Relaxed crystal structures

AgCuIn2Sn2S8 (Imm2), relaxed in r2SCAN+rVV10:
{"group": "Imm2", "cell": {"a": 7.528, "b": 7.509, "c": 10.625}, "sites": [["Ag", "2a", 0, 0, 0], ["Cu", "2b", 0, 0.5, 0.2337], ["In", "4d", 0, 0.2486, 0.617], ["Sn", "4c", 0.25, 0, 0.3679], ["S", "4c", 0.2444, 0, 0.6104], ["S", "4c", 0.2665, 0, 0.1301], ["S", "4d", 0, 0.2436, 0.3665], ["S", "4d", 0, 0.2663, 0.8636]]}

AgCuIn2Sn2S8 (C2221), relaxed in r2SCAN+rVV10:
{"group": "C222_1", "cell": {"a": 10.636, "b": 10.641, "c": 10.612}, "sites": [["Ag", "4a", 0.7486, 0, 0], ["Cu", "4b", 0, 0.254, 0.25], ["In", "8c", 0.3756, 0.6232, 0.6243], ["Sn", "8c", 0.1264, 0.3739, 0.6251], ["S", "8c", 0.1254, 0.3802, 0.3801], ["S", "8c", 0.369, 0.6238, 0.3752], ["S", "8c", 0.6149, 0.8695, 0.8651], ["S", "8c", 0.8818, 0.1362, 0.8692]]}
